Relaxed surfaces of CdS (P63mc)

Miller indices refer to the conventional cell with roughly a = 4.1 Å, c = 6.7 Å. A slab's termination, or an adsorbate's site, needn't be the most stable one. Unless it was free, the lattice is the bulk crystal's, which may come from another functional.

A (10-10) slab (8 Cd and 8 S atoms), relaxed in r2SCAN+rVV10:
16
Lattice="4.1111 0 0 0 6.6997 0 0 0 26.2478" pbc="T T F"
S 2.056 2.608 6.854
Cd 2.056 0.348 7.685
Cd 0 3.265 8.124
S 0 5.826 8.389
S 0 2.465 10.595
Cd 0 6.636 10.822
Cd 2.056 3.258 11.827
S 2.056 5.793 12.01
S 2.056 2.443 14.238
Cd 2.056 6.608 14.42
Cd 0 3.286 15.426
S 0 5.814 15.653
S 0 2.476 17.859
Cd 0 6.615 18.124
Cd 2.056 3.698 18.562
S 2.056 5.957 19.394

A (11-20) slab (14 Cd and 14 S atoms), relaxed in r2SCAN+rVV10:
28
Lattice="6.6997 0 0 0 7.1207 0 0 0 26.7133" pbc="T T F"
S 5.902 2.212 6.932
S 2.552 4.909 6.932
Cd 3.6 2.775 7.531
Cd 0.25 4.345 7.531
Cd 6.627 1.159 9.092
Cd 3.277 5.961 9.092
S 2.482 1.247 9.181
S 5.832 5.874 9.181
S 5.835 2.327 11.235
S 2.485 4.793 11.235
Cd 3.294 2.391 11.296
Cd 6.644 4.73 11.296
S 2.462 1.208 13.357
Cd 6.623 1.191 13.357
Cd 3.273 5.929 13.357
S 5.812 5.912 13.357
Cd 3.294 2.391 15.418
Cd 6.644 4.73 15.418
S 5.835 2.327 15.478
S 2.485 4.793 15.478
S 2.482 1.247 17.532
S 5.832 5.874 17.532
Cd 6.627 1.159 17.621
Cd 3.277 5.961 17.621
Cd 3.6 2.775 19.183
Cd 0.25 4.345 19.183
S 5.902 2.212 19.782
S 2.552 4.909 19.782

A (21-30) slab (16 Cd and 16 S atoms), relaxed in r2SCAN+rVV10:
32
Lattice="6.6997 0 0 0 10.877 0 0 0 24.2483" pbc="T T F"
S 2.546 8.639 6.929
S 5.89 6.005 7.496
Cd 0.269 8.197 7.68
Cd 3.578 6.67 7.941
S 2.548 1.681 8.227
Cd 3.231 10.217 8.77
Cd 0.272 1.331 8.968
S 5.799 10.016 8.984
S 2.465 5.441 9.825
Cd 6.61 5.39 9.82
Cd 3.252 3.033 10.196
S 5.799 3.038 10.341
S 2.452 9.372 11.105
Cd 6.605 9.285 11.314
Cd 3.26 7.013 11.628
S 5.806 6.923 11.706
S 2.456 2.4 12.542
Cd 6.609 2.31 12.621
Cd 3.255 0.038 12.934
S 5.802 10.828 13.144
S 2.45 6.285 13.908
Cd 6.602 6.29 14.052
Cd 3.26 3.933 14.429
S 5.815 3.882 14.423
Cd 3.622 7.992 15.28
S 2.449 10.184 15.265
Cd 6.58 9.983 15.478
S 5.898 7.642 16.022
Cd 0.228 2.653 16.307
Cd 3.618 1.127 16.568
S 2.54 3.318 16.752
S 5.895 0.684 17.319

A (10-10) slab (12 Cd and 12 S atoms), relaxed in r2SCAN+rVV10 with the first 8 atoms held:
24
Lattice="4.1111 0 0 0 6.6997 0 0 0 33.3684" pbc="T T F"
Cd 2.056 0.003 14.311
S 2.056 2.522 14.311
Cd 0 3.353 15.497
S 0 5.872 15.497
Cd 0 0.003 17.871
S 0 2.522 17.871
Cd 2.056 3.353 19.058
S 2.056 5.872 19.058
S 2.056 2.685 6.87
Cd 2.056 0.409 7.647
Cd 0 3.319 8.154
S 0 5.888 8.338
S 0 2.534 10.627
Cd 0 0.001 10.759
Cd 2.056 3.303 11.889
S 2.056 5.849 11.935
S 2.056 2.499 21.434
Cd 2.056 6.653 21.479
Cd 0 3.351 22.609
S 0 5.884 22.741
S 0 2.538 25.03
Cd 0 6.669 25.214
Cd 2.056 3.759 25.721
S 2.056 6.035 26.498

A (11-20) slab (20 Cd and 20 S atoms), relaxed in r2SCAN+rVV10 with the first 16 atoms held:
40
Lattice="6.6997 0 0 0 7.1207 0 0 0 32.88" pbc="T T F"
Cd 0.003 1.187 13.357
S 2.522 1.187 13.357
Cd 3.353 5.934 13.357
S 5.872 5.934 13.357
Cd 3.353 2.374 15.412
S 5.872 2.374 15.412
Cd 0.003 4.747 15.412
S 2.522 4.747 15.412
Cd 0.003 1.187 17.468
S 2.522 1.187 17.468
Cd 3.353 5.934 17.468
S 5.872 5.934 17.468
Cd 3.353 2.374 19.523
S 5.872 2.374 19.523
Cd 0.003 4.747 19.523
S 2.522 4.747 19.523
S 5.967 2.216 6.934
S 2.617 4.905 6.934
Cd 3.662 2.77 7.536
Cd 0.312 4.351 7.536
Cd 6.688 1.164 9.097
Cd 3.338 5.957 9.097
S 2.544 1.243 9.187
S 5.894 5.878 9.187
S 5.899 2.332 11.239
S 2.549 4.789 11.239
Cd 3.358 2.388 11.301
Cd 0.009 4.733 11.301
Cd 0.009 1.173 21.579
S 2.549 1.229 21.641
Cd 3.358 5.948 21.579
S 5.899 5.892 21.641
S 5.894 2.317 23.693
S 2.544 4.803 23.693
Cd 3.338 2.396 23.783
Cd 6.688 4.724 23.783
Cd 0.312 0.79 25.344
Cd 3.662 6.33 25.344
S 2.617 1.344 25.946
S 5.967 5.776 25.946
